Relaxed point defects in AuLaY2O6 (P-1)

Each is one defect in a periodic cell, named by the atoms that it adds and removes. Nearby atoms may have rearranged, and its site needn't be the most stable one. Unless it was free, the lattice is the bulk crystal's, which may come from another functional.

One O vacancy (Au6La6O35Y12), relaxed in r2SCAN:
59
Lattice="-5.519 5.3502 6.589 5.8286 5.3581 6.5592 17.0259 16.6343 6.4078" pbc="T T T"
Au -0.005 0.008 0.009
O 1.021 4.08 3.109
Y 4.724 8.405 4.975
Y 8.524 8.422 4.977
O 6.605 9.732 5.245
O 2.807 7.05 5.688
O 6.595 7.057 5.733
Au 2.051 5.363 6.549
Au 9.518 10.942 6.506
O 12.5 14.954 7.243
O 8.754 9.166 7.339
O 1.213 9.315 7.327
O 4.933 9.327 7.347
O 8.654 12.251 7.748
O 12.467 12.267 7.745
O 1.216 6.629 7.844
O 4.929 6.642 7.822
Y 10.554 13.641 7.935
Y -0.617 8.034 8.027
Y 6.748 8.104 7.983
Y 3.064 7.982 8.076
O 14.308 15.058 9.647
O 18.195 18.018 9.599
O -0.717 9.408 9.739
O 2.995 9.406 9.737
O 6.7 15.013 9.683
O 10.566 15.021 9.664
La 8.634 16.409 9.69
La 12.411 16.529 9.747
La 16.189 16.536 9.72
La 8.714 10.904 9.812
O 10.594 12.387 9.845
O 14.296 18.014 9.814
La 4.913 10.847 9.948
La 1.149 10.897 9.851
O 3.033 12.374 9.907
O 6.793 12.357 9.903
Y 10.469 19.395 11.446
Y 18.084 19.399 11.373
Y 14.306 19.438 11.492
Y 6.769 13.765 11.56
O 16.206 20.484 11.553
O 8.662 15.105 11.742
O 12.36 20.723 11.732
O 19.938 20.737 11.668
O 4.886 15.097 11.784
O 16.1 17.942 12.203
O 8.573 18.029 12.199
O 12.275 18.021 12.171
O 4.805 12.48 12.397
Au 7.806 16.365 13.044
Au 11.537 16.366 13.061
Au 15.198 22.109 13.155
O 10.733 20.308 13.833
O 14.486 20.344 13.956
O 10.699 17.607 14.365
Y 8.824 18.969 14.562
Y 12.584 18.956 14.557
O 16.244 23.37 16.255
